Relaxed structures from a DFT study of these cases:
- W on In's site near the interface of amorphous Al2O3 on amorphous In3GaZn2O8
- W on In's site with added H near the interface of amorphous Al2O3 on amorphous In3GaZn2O8

They can include metastable forms and reference structures, such as a clean host or a free molecule. Learned potentials proposed many of the starting structures, and made any amorphous part.

A periodic cell (Al52Ga10In29O158WZn20, charge +2, net moment 1 μB), relaxed in r2SCAN:
270
Lattice="11 0 0 0 11 0 0 0 26.1985" pbc="T T T"
O 7.546 9.478 0.248
O 0.344 10.068 0.212
In 8.245 3.522 0.404
In 2.558 3.739 0.639
O 5.547 7.153 0.62
Zn 6.949 0.242 0.816
Zn 3.615 0.332 0.777
O 9.233 5.185 1.008
Ga 5.73 5.264 1.048
In 3.477 7.447 1.108
In 9.405 9.121 1.073
O 5.982 3.194 1.156
O 1.329 7.733 1.173
O 3.853 5.211 1.423
In 0.094 6.035 1.416
Zn 0.051 2.438 1.623
O 9.187 2.237 1.71
O 3.276 9.667 1.736
O 3.294 2.035 1.913
Zn 1.341 9.72 1.959
O 1.045 3.983 2.283
O 5.841 0.113 2.43
O 9.433 7.503 2.401
O 0.857 0.797 2.557
O 8.842 10.534 2.564
Zn 8.452 5.744 2.699
In 5.325 2.126 2.789
O 6.523 5.62 2.759
O 3.958 7.249 3.179
Zn 4.089 5.167 3.416
Ga 10.316 0.118 3.49
Ga 2.328 1.547 3.462
Zn 8.861 2.744 3.522
O 0.551 6.514 3.626
O 0.222 9.451 3.623
In 4.283 9.463 3.559
O 7.156 1.981 3.935
O 9.426 4.517 4.011
Ga 10.179 7.747 4.103
In 7.253 10.706 4.123
O 4.675 3.509 4.225
O 6.137 8.935 4.241
O 3.522 0.365 4.271
In 0.623 4.436 4.324
Zn 2.301 7.116 4.255
In 6.368 6.882 4.54
O 10.041 1.52 4.609
O 2.628 5.291 4.839
O 1.753 2.571 4.888
O 8.509 7.128 4.995
O 2.921 8.712 5.196
Zn 1.16 9.499 5.349
In 6.302 2.872 5.623
O 8.817 10.184 5.562
O 6.819 4.985 5.685
O 10.812 8.117 5.897
Zn 4.283 0.502 6.025
O 6.323 0.517 5.964
In 8.921 5.025 6.037
In 3.144 3.852 6.153
O 0.057 4.826 6.332
O 5.154 6.928 6.274
In 9.127 1.066 6.452
Zn 1.154 1.568 6.502
O 4.51 2.356 6.64
O 8.122 2.97 6.77
In 8.828 8.421 6.781
O 1.245 10.638 6.853
Zn 0.35 6.569 7.035
In 3.834 8.236 7.066
Zn 5.833 5.461 7.309
O 10.62 1.822 7.595
O 4.301 10.281 7.596
O 2.09 2.845 7.716
O 9.315 6.471 7.652
O 1.727 7.766 7.858
O 7.137 8.795 7.945
In 6.395 10.796 7.962
O 4.159 4.689 8.081
Ga 0.877 9.481 8.196
O 8.3 0.57 8.363
In 3.955 2.535 8.704
O 10.124 9.212 8.835
In 7.748 2.775 8.855
O 5.91 1.691 8.972
O 6.794 4.873 8.969
In 0.366 3.037 9.053
Zn 8.655 5.596 9.228
O 4.331 7.977 9.169
O 9.437 3.854 9.682
In 6.48 8.07 9.747
Zn 2.187 7.489 9.772
O 1.748 9.66 9.832
In 3.875 10.07 9.771
O 3.24 1.046 9.974
In 4.778 5.216 10.03
In 9.294 0.074 10.087
O 5.993 10.058 10.334
O 10.821 1.394 10.447
O 1.804 3.759 10.379
O 8.437 7.202 10.437
Ga 10.093 8.077 10.361
O 0.448 6.91 10.617
Zn 1.482 0.482 10.651
O 4.599 3.266 10.762
O 7.942 1.666 10.86
Zn 5.952 1.771 10.974
O 3.123 6.293 10.987
O 5.925 6.572 11.203
O 9.756 9.534 11.54
Ga 2.945 2.828 11.584
In 9.3 2.87 11.81
In 1.354 5.33 11.825
O 3.665 9.465 11.937
Zn 7.762 6.276 12.029
O 2.129 1.327 12.324
In 4.316 7.413 12.299
Zn 5.519 10.281 12.315
O 10.859 3.951 12.433
O 7.971 4.506 12.581
O 5.455 1.119 12.731
O 2.885 4.167 12.855
O 5.979 8.537 13.047
O 10.039 1.368 13.315
Ga 9.915 9.159 13.331
Ga 0.859 1.462 13.609
O 8.463 7.826 13.6
In 2.449 9.505 13.629
O 0.566 8.431 13.701
O 0.812 5.711 13.958
O 3.257 7.511 14.012
Ga 5.927 2.045 14.21
O 5.693 3.884 14.246
Al 10.95 4.223 14.152
Al 7.559 4.213 14.272
Zn 3.838 4.457 14.4
O 7.726 2.411 14.493
W 7.01 8.445 14.629
O 1.347 10.977 14.586
O 0.937 2.898 14.754
Al 0.735 7.126 14.906
O 9.481 10.022 14.887
O 6.546 10.204 14.859
O 9.412 4.509 14.989
In 9.206 1.132 15.26
O 7.278 5.795 15.282
O 3.079 9.391 15.7
O 10.174 7.284 15.815
O 5.308 1.502 15.923
O 4.067 5.815 15.902
Al 8.98 5.966 15.945
Al 3.544 7.632 15.857
O 5.673 7.721 15.882
O 1.874 6.869 16.207
O 3.054 3.545 16.259
Al 9.777 8.993 16.321
Al 1.852 10.537 16.287
Al 6.232 0.052 16.418
Al 5.778 5.833 16.389
Al 1.243 2.651 16.52
O 8.032 8.473 16.526
O 10.422 2.08 16.729
Al 2.355 5.192 16.706
O 7.909 0.392 16.845
O 2.097 1.162 16.877
Al 4.571 2.841 16.937
O 0.312 9.722 16.944
O 0.655 4.335 17.012
O 5.781 4.164 17.175
Al 9.81 3.596 17.437
O 5.514 9.806 17.417
O 8.877 5.16 17.502
Al 6.561 8.27 17.544
O 3.851 7.753 17.829
O 8.071 2.881 17.853
O 6.604 6.435 17.939
Al 7.281 4.435 18.126
O 2.608 10.265 18.197
Al 7.954 1.238 18.4
O 4.234 2.04 18.442
O 2.56 5.312 18.45
Al 4.088 9.399 18.366
Al 2.556 1.147 18.723
Al 0.849 9.64 18.687
O 1.448 2.604 18.794
Al 2.72 6.97 18.962
O 6.474 0.607 19.141
Al 1.134 4.392 19.135
O 10.219 3.518 19.209
O 1.345 8.02 19.166
O 6.867 8.553 19.267
O 10.157 9.116 19.268
O 9.356 0.903 19.408
O 0.05 5.777 19.443
O 0.822 0.236 19.556
Al 10.911 1.87 19.556
Al 7.221 6.808 19.72
O 7.505 4.786 19.859
Al 10.677 7.462 19.92
Al 5.089 1.567 19.971
Al 9.451 5.065 19.989
O 8.936 6.831 20.036
O 4.536 9.37 20.139
Al 6.381 10.002 20.319
Al 9.482 10.361 20.289
O 3.369 0.904 20.391
O 3.434 6.799 20.557
O 1.84 4.334 20.915
O 5.924 6.412 20.877
O 5.929 2.858 20.96
O 7.972 10.241 21.088
O 0.452 1.926 21.284
Al 6.112 4.657 21.345
Al 4.822 7.784 21.325
O 5.574 0.39 21.378
Al 0.957 0.212 21.491
O 2.081 9.846 21.544
Al 3.795 10.508 21.49
O 0.151 7.45 21.632
O 9.841 4.656 21.654
Al 2.941 5.523 21.665
O 10.422 10.41 21.75
O 6.167 8.814 21.964
Al 1.371 3.118 22.112
O 4.357 4.587 22.207
Al 6.508 1.696 22.316
Al 1.695 8.182 22.406
Al 0.108 5.781 22.557
O 3.616 8.295 22.594
O 8.168 2.3 22.696
Al 7.548 9.593 22.679
O 7.175 4.869 22.832
O 1.885 6.328 22.822
O 2.761 2.424 23.008
Al 8.808 4.099 22.988
O 3.98 10.932 23.296
O 1.015 0.435 23.437
O 0.641 4.071 23.351
Al 4.134 3.414 23.524
O 8.966 8.908 23.489
Al 10.437 10.007 23.451
O 7.013 0.096 23.574
O 5.58 2.405 23.688
O 9.807 5.895 23.791
Al 2.649 0.872 23.892
O 0.735 8.82 23.872
O 4.981 6.435 24.061
Al 6.529 5.765 24.243
Al 4.117 7.902 24.224
Al 8.54 1.516 24.274
Al 9.22 7.384 24.44
Al 5.4 10.798 24.363
O 9.828 0.332 24.58
O 9.334 3.36 24.61
O 5.359 9.093 24.824
O 7.525 7.117 24.856
Al 0.057 3.862 24.978
O 3.993 3.391 25.303
Al 0.526 0.613 25.375
O 2.79 8.034 25.357
O 2.343 0.615 25.566
Al 5.673 2.587 25.595
O 6.568 4.601 25.577
Al 1.001 8.407 25.635
O 7.447 1.788 25.66
O 5.176 0.766 25.837
O 10.247 7.768 25.814
Al 6.521 8.212 25.841
O 0.463 2.342 25.868
O 1.007 4.966 25.978

A periodic cell (Al52Ga10In29O158WZn20, charge +3), relaxed in r2SCAN:
270
Lattice="11 0 0 0 11 0 0 0 26.1985" pbc="T T T"
O 0.331 10.046 0.22
O 7.536 9.457 0.272
In 8.224 3.523 0.38
O 5.434 7.103 0.39
In 2.543 3.714 0.619
Zn 3.607 0.316 0.746
Zn 6.925 0.235 0.779
O 9.179 5.201 0.969
Ga 5.695 5.26 0.985
O 6.01 3.224 1.114
In 3.437 7.432 1.124
In 9.406 9.112 1.079
O 1.307 7.717 1.173
O 3.832 5.192 1.41
In 0.067 6.014 1.408
Zn 0.05 2.406 1.622
O 9.184 2.24 1.678
O 3.271 9.657 1.731
O 3.296 2.019 1.893
Zn 1.335 9.715 1.966
O 1.028 3.968 2.276
O 5.845 0.122 2.41
O 9.449 7.486 2.396
O 0.865 0.785 2.569
O 8.858 10.525 2.572
In 5.341 2.135 2.746
O 6.495 5.694 2.678
Zn 8.43 5.743 2.683
O 3.971 7.247 3.171
Zn 4.096 5.157 3.401
Ga 10.322 0.103 3.518
Ga 2.342 1.544 3.464
Zn 8.872 2.744 3.494
O 0.564 6.504 3.625
O 0.236 9.441 3.639
In 4.274 9.47 3.56
O 7.163 1.986 3.913
O 9.418 4.526 3.99
Ga 10.197 7.738 4.098
In 7.261 10.721 4.11
O 4.687 3.496 4.192
O 6.137 8.955 4.226
O 3.53 0.363 4.284
In 0.627 4.429 4.319
Zn 2.311 7.108 4.264
In 6.365 6.901 4.515
O 10.044 1.536 4.6
O 2.644 5.279 4.829
O 1.766 2.566 4.899
O 8.51 7.142 4.979
O 2.921 8.704 5.205
Zn 1.165 9.499 5.378
In 6.303 2.884 5.594
O 6.816 4.999 5.65
O 8.837 10.209 5.552
O 10.818 8.114 5.903
Zn 4.314 0.508 6.03
O 6.356 0.54 5.98
In 8.922 5.046 6.017
In 3.144 3.855 6.164
O 0.059 4.84 6.323
O 5.162 6.937 6.25
In 9.123 1.095 6.445
Zn 1.165 1.569 6.519
O 4.525 2.369 6.643
O 8.113 3.005 6.765
In 8.835 8.434 6.757
O 1.222 10.64 6.886
Zn 0.351 6.577 7.049
In 3.842 8.222 7.073
Zn 5.84 5.473 7.286
O 10.611 1.897 7.567
O 9.306 6.487 7.638
O 4.336 10.265 7.593
O 2.108 2.85 7.746
O 1.733 7.766 7.895
O 7.174 8.823 7.945
In 6.42 10.818 7.983
O 4.172 4.704 8.077
Ga 0.876 9.481 8.238
O 8.315 0.624 8.38
In 3.989 2.556 8.716
In 7.741 2.821 8.834
O 10.139 9.234 8.91
O 5.932 1.724 9.02
In 0.384 3.065 9.044
O 6.786 4.947 8.984
Zn 8.639 5.693 9.242
O 4.402 7.923 9.161
O 9.446 3.941 9.678
In 6.542 8.064 9.742
Zn 2.166 7.507 9.823
In 3.906 10.043 9.751
O 3.297 1.024 9.938
O 1.781 9.659 9.861
In 4.768 5.316 10.013
In 9.329 0.128 10.09
O 6.032 10.043 10.323
O 10.871 1.426 10.429
O 1.754 3.837 10.427
O 8.457 7.232 10.516
Ga 10.095 8.142 10.483
Zn 1.544 0.535 10.626
O 0.433 6.936 10.685
O 4.578 3.346 10.775
O 7.966 1.771 10.88
Zn 5.954 1.871 11.03
O 3.135 6.334 11.03
O 5.968 6.628 11.285
Ga 2.944 2.938 11.622
O 9.742 9.631 11.596
In 9.23 3.132 11.698
In 1.332 5.363 11.866
O 3.725 9.451 11.918
Zn 7.772 6.431 12.231
Zn 5.535 10.328 12.245
O 2.191 1.391 12.3
In 4.388 7.436 12.345
O 10.928 3.6 12.604
O 8.067 4.611 12.727
O 5.503 1.121 12.754
O 2.839 4.228 12.941
O 5.966 8.754 13.297
Ga 10.268 9.876 13.36
O 10.274 0.763 13.517
Ga 1.004 1.515 13.656
In 2.587 9.523 13.664
O 0.552 5.794 13.818
O 8.168 7.626 13.768
O 0.593 8.635 13.776
O 3.268 7.503 13.998
Al 10.98 4.197 14.249
Ga 6.016 1.831 14.343
O 5.709 3.696 14.253
Al 7.493 4.101 14.325
O 7.845 2.321 14.439
Zn 3.9 4.344 14.46
O 1.599 0.042 14.613
W 7.126 8.762 14.749
Al 0.654 7.185 14.835
O 0.981 2.884 14.852
O 9.137 9.766 14.857
O 6.64 10.507 15.051
O 9.562 4.382 15.287
In 9.242 1.093 15.396
O 7.307 5.513 15.447
O 3.14 9.339 15.745
O 10.155 7.264 15.827
O 5.882 7.757 15.792
O 4.128 5.848 15.892
Al 3.489 7.586 15.855
Al 8.976 5.939 16.007
O 5.353 1.536 16.073
O 1.842 6.798 16.084
O 3.088 3.572 16.287
Al 1.945 10.525 16.324
Al 5.805 5.785 16.422
Al 9.772 8.94 16.37
Al 1.303 2.628 16.635
O 8.047 8.489 16.643
Al 2.369 5.201 16.741
O 10.501 2.045 16.809
Al 6.293 0.226 16.88
O 2.174 1.145 16.918
O 0.317 9.724 16.882
O 8.104 0.327 16.968
Al 4.561 2.85 17.041
O 0.711 4.346 17.041
Al 9.874 3.688 17.292
O 5.748 4.161 17.277
O 5.536 9.753 17.475
O 8.159 2.955 17.628
O 8.946 5.265 17.63
Al 6.553 8.234 17.589
O 3.858 7.7 17.827
O 6.6 6.416 17.942
Al 7.326 4.446 18.084
O 2.596 10.212 18.187
Al 8.065 1.394 18.377
Al 4.085 9.352 18.376
O 4.101 2.11 18.537
O 2.585 5.331 18.483
O 6.388 0.955 18.68
Al 0.861 9.607 18.668
Al 2.535 1.119 18.779
O 1.44 2.6 18.768
O 10.212 3.519 19.139
Al 1.142 4.389 19.128
Al 2.802 6.958 19.079
O 1.383 7.994 19.189
O 10.168 9.097 19.228
O 6.835 8.457 19.311
O 0.797 0.237 19.498
O 9.308 0.942 19.504
Al 10.884 1.884 19.507
O 0.082 5.769 19.466
Al 7.226 6.738 19.732
O 7.521 4.71 19.834
Al 5.089 1.525 19.921
Al 9.465 5.042 19.922
Al 10.676 7.44 19.92
O 8.938 6.804 20.04
O 4.502 9.366 20.114
Al 9.433 10.324 20.253
O 3.366 0.799 20.43
Al 6.281 9.697 20.487
O 3.5 6.732 20.69
O 5.926 2.808 20.946
O 1.83 4.277 20.91
O 5.985 6.305 20.919
O 7.946 10.05 21.041
O 5.77 0.349 21.173
O 0.416 1.907 21.243
Al 6.166 4.558 21.306
Al 0.891 0.193 21.434
O 1.933 9.769 21.467
Al 3.659 10.293 21.452
O 9.842 4.631 21.614
O 0.108 7.428 21.644
Al 2.91 5.427 21.701
O 10.349 10.415 21.73
Al 4.903 7.431 21.799
Al 1.325 3.074 22.1
O 6.152 8.728 22.062
Al 6.56 1.631 22.244
O 4.35 4.521 22.252
Al 1.639 8.146 22.4
Al 0.074 5.755 22.53
O 3.541 8.428 22.607
O 8.189 2.288 22.677
Al 7.585 9.551 22.696
O 7.179 4.818 22.816
O 1.861 6.301 22.819
O 2.708 2.365 22.989
Al 8.83 4.099 22.975
O 4.006 10.934 23.182
O 0.617 4.045 23.339
O 0.985 0.38 23.384
Al 10.448 10.008 23.433
O 7.034 0.071 23.522
Al 4.12 3.284 23.48
O 8.988 8.892 23.517
O 5.561 2.265 23.643
O 5.068 6.697 23.578
Al 2.627 0.791 23.816
O 9.759 5.859 23.763
O 0.722 8.799 23.879
Al 6.488 5.798 24.133
Al 4.084 8.039 24.239
Al 8.567 1.529 24.259
Al 5.403 10.883 24.3
Al 9.208 7.353 24.439
O 9.836 0.328 24.583
O 9.344 3.335 24.611
O 7.482 7.126 24.805
O 5.341 9.176 24.833
Al 0.068 3.824 24.974
O 3.981 3.355 25.26
Al 0.533 0.578 25.373
O 2.771 7.99 25.359
O 2.352 0.512 25.496
O 6.437 4.626 25.462
O 7.438 1.795 25.622
Al 5.67 2.592 25.554
Al 0.975 8.382 25.636
O 5.172 0.778 25.826
O 10.229 7.73 25.819
Al 6.505 8.24 25.805
O 0.518 2.312 25.864
O 0.989 4.948 25.972

A periodic cell (Al52Ga10In29O158WZn20, charge +3), relaxed in r2SCAN:
270
Lattice="11 0 0 0 11 0 0 0 26.1985" pbc="T T T"
O 0.336 10.054 0.218
O 7.539 9.466 0.272
In 8.226 3.529 0.387
O 5.434 7.109 0.39
In 2.546 3.716 0.62
Zn 3.618 0.321 0.749
Zn 6.931 0.246 0.781
O 9.18 5.208 0.973
Ga 5.697 5.266 0.99
O 6.015 3.231 1.115
In 3.435 7.432 1.123
In 9.406 9.115 1.088
O 1.306 7.723 1.174
O 3.834 5.193 1.411
In 0.068 6.017 1.414
Zn 0.05 2.412 1.622
O 9.184 2.244 1.684
O 3.274 9.659 1.727
O 3.299 2.024 1.892
Zn 1.339 9.723 1.965
O 1.027 3.972 2.275
O 5.846 0.128 2.407
O 9.438 7.489 2.404
O 0.863 0.791 2.568
O 8.855 10.532 2.575
O 6.494 5.696 2.685
Zn 8.429 5.741 2.69
In 5.347 2.141 2.751
O 3.966 7.241 3.168
Zn 4.098 5.154 3.408
Ga 10.322 0.11 3.516
Ga 2.343 1.55 3.462
Zn 8.87 2.741 3.504
O 0.557 6.502 3.625
O 0.228 9.442 3.629
In 4.276 9.467 3.557
O 7.164 1.985 3.925
O 9.412 4.524 3.996
Ga 10.187 7.735 4.105
In 7.256 10.717 4.115
O 4.69 3.494 4.197
O 6.137 8.946 4.221
O 3.522 0.359 4.277
In 0.623 4.426 4.319
Zn 2.308 7.102 4.258
In 6.368 6.894 4.534
O 10.044 1.532 4.613
O 2.64 5.277 4.836
O 1.761 2.567 4.896
O 8.508 7.133 4.999
O 2.927 8.699 5.191
Zn 1.169 9.493 5.353
In 6.298 2.872 5.614
O 8.82 10.201 5.567
O 6.811 4.987 5.672
O 10.817 8.111 5.899
Zn 4.283 0.515 6.03
O 6.326 0.533 5.968
In 8.915 5.033 6.032
In 3.128 3.861 6.184
O 0.052 4.825 6.322
O 5.163 6.928 6.268
In 9.12 1.086 6.458
Zn 1.159 1.566 6.514
O 4.509 2.37 6.653
O 8.11 2.986 6.793
In 8.838 8.429 6.781
O 1.277 10.634 6.854
Zn 0.347 6.565 7.04
In 3.838 8.226 7.062
Zn 5.826 5.456 7.309
O 10.624 1.798 7.618
O 4.317 10.271 7.595
O 2.085 2.843 7.743
O 9.313 6.468 7.663
O 1.736 7.761 7.864
O 7.157 8.813 7.957
In 6.401 10.807 7.963
O 4.158 4.695 8.107
Ga 0.892 9.483 8.197
O 8.294 0.594 8.382
In 3.958 2.543 8.73
O 10.131 9.216 8.813
In 7.738 2.782 8.88
O 5.908 1.693 9.015
O 6.771 4.921 9.005
In 0.355 3.025 9.077
Zn 8.657 5.593 9.249
O 4.362 7.945 9.162
O 9.427 3.85 9.719
In 6.5 8.042 9.741
Zn 2.186 7.481 9.779
O 1.758 9.652 9.84
In 3.883 10.047 9.751
O 3.264 1.023 9.981
In 9.301 0.088 10.089
In 4.781 5.254 10.059
Ga 10.082 8.07 10.321
O 1.788 3.766 10.402
O 5.994 10.015 10.364
O 10.832 1.388 10.484
O 8.436 7.188 10.457
O 0.437 6.906 10.613
Zn 1.508 0.491 10.663
O 4.588 3.29 10.794
O 7.937 1.681 10.904
Zn 5.945 1.815 11.031
O 3.126 6.314 11.012
O 5.939 6.629 11.31
O 9.753 9.525 11.51
Ga 2.935 2.868 11.626
In 1.321 5.338 11.829
In 9.287 2.873 11.872
O 3.671 9.446 11.951
Zn 7.792 6.369 12.155
O 2.148 1.34 12.348
Zn 5.468 10.305 12.263
In 4.322 7.418 12.354
O 10.889 3.871 12.505
O 8.039 4.572 12.695
O 5.456 1.1 12.781
O 2.861 4.219 12.878
O 5.977 8.685 13.291
Ga 9.877 9.091 13.281
O 10.053 1.327 13.388
Ga 0.879 1.484 13.641
O 8.371 7.866 13.566
In 2.435 9.535 13.635
O 0.534 8.477 13.74
O 0.732 5.759 13.913
O 3.223 7.539 14.021
O 5.615 3.782 14.239
Al 0.013 4.21 14.215
Ga 5.915 1.922 14.326
Al 7.394 4.152 14.268
O 7.715 2.399 14.497
Zn 3.796 4.403 14.454
O 1.325 10.98 14.612
W 7.112 8.812 14.726
O 1.036 2.908 14.793
O 9.177 9.869 14.833
Al 0.7 7.139 14.907
O 6.625 10.486 15.032
In 9.22 1.173 15.307
O 9.622 4.405 15.296
O 7.322 5.608 15.362
O 3.083 9.403 15.702
O 10.137 7.299 15.806
O 5.874 7.815 15.771
O 4.125 5.9 15.894
Al 3.48 7.649 15.867
Al 8.999 5.935 15.989
O 5.315 1.551 16.059
O 1.853 6.861 16.192
O 3.095 3.614 16.284
Al 1.873 10.557 16.306
Al 5.813 5.815 16.389
Al 9.773 8.996 16.354
Al 1.304 2.654 16.576
O 8.038 8.533 16.593
O 10.51 2.071 16.762
Al 2.385 5.235 16.766
Al 6.276 0.295 16.914
O 8.087 0.373 16.906
O 2.177 1.174 16.88
O 0.303 9.734 16.919
Al 4.561 2.887 17.028
O 0.738 4.363 17.056
O 5.777 4.184 17.226
Al 9.892 3.706 17.269
O 5.532 9.8 17.463
O 8.177 2.976 17.616
O 8.94 5.284 17.61
Al 6.548 8.271 17.57
O 3.872 7.752 17.825
O 6.602 6.452 17.908
Al 7.338 4.455 18.073
O 2.591 10.249 18.182
Al 8.098 1.411 18.342
Al 4.084 9.401 18.381
O 4.114 2.139 18.523
O 2.613 5.35 18.504
O 6.409 1.005 18.665
Al 0.868 9.624 18.689
Al 2.543 1.144 18.762
O 1.449 2.609 18.78
O 10.216 3.533 19.127
Al 1.154 4.402 19.121
Al 2.821 6.988 19.08
O 1.399 8.014 19.205
O 10.176 9.108 19.247
O 6.842 8.486 19.291
O 0.799 0.253 19.514
O 9.319 0.949 19.484
Al 10.895 1.903 19.512
O 0.088 5.784 19.456
Al 7.231 6.759 19.713
O 7.52 4.732 19.817
Al 5.099 1.554 19.917
Al 9.473 5.055 19.918
Al 10.683 7.452 19.922
O 8.942 6.816 20.028
O 4.51 9.391 20.113
Al 9.442 10.341 20.259
O 3.385 0.821 20.413
Al 6.29 9.713 20.489
O 3.512 6.754 20.693
O 5.932 2.833 20.943
O 1.831 4.297 20.912
O 5.995 6.33 20.909
O 7.954 10.058 21.04
O 5.791 0.374 21.156
O 0.411 1.927 21.252
Al 6.17 4.583 21.304
Al 0.889 0.214 21.447
Al 3.662 10.319 21.448
O 1.939 9.793 21.471
O 9.846 4.647 21.61
O 0.111 7.442 21.646
Al 2.915 5.447 21.696
O 10.348 10.436 21.741
Al 4.909 7.447 21.802
Al 1.329 3.093 22.101
O 6.156 8.746 22.059
Al 6.568 1.651 22.241
O 4.355 4.542 22.248
Al 1.644 8.163 22.401
Al 0.08 5.77 22.531
O 3.545 8.445 22.61
O 8.196 2.306 22.676
Al 7.59 9.566 22.697
O 7.183 4.837 22.813
O 1.867 6.318 22.818
O 2.714 2.382 22.985
Al 8.836 4.12 22.977
O 4.016 10.956 23.174
O 0.62 4.062 23.341
O 0.994 0.397 23.39
Al 10.448 10.019 23.44
O 7.036 0.085 23.517
Al 4.126 3.302 23.477
O 8.989 8.903 23.52
O 5.568 2.286 23.639
O 5.074 6.712 23.576
Al 2.637 0.81 23.819
O 9.759 5.872 23.76
O 0.724 8.812 23.881
Al 6.49 5.809 24.136
Al 4.085 8.049 24.241
Al 8.577 1.548 24.259
Al 5.409 10.893 24.299
Al 9.208 7.364 24.442
O 9.841 0.342 24.585
O 9.349 3.349 24.612
O 7.483 7.136 24.809
O 5.342 9.187 24.834
Al 0.073 3.834 24.977
O 3.983 3.365 25.257
Al 0.542 0.588 25.374
O 2.771 7.996 25.36
O 2.362 0.524 25.497
O 6.437 4.634 25.462
O 7.443 1.806 25.62
Al 5.674 2.605 25.551
Al 0.976 8.39 25.639
O 5.178 0.79 25.822
O 10.229 7.74 25.821
Al 6.505 8.249 25.809
O 0.524 2.321 25.865
O 0.993 4.957 25.974
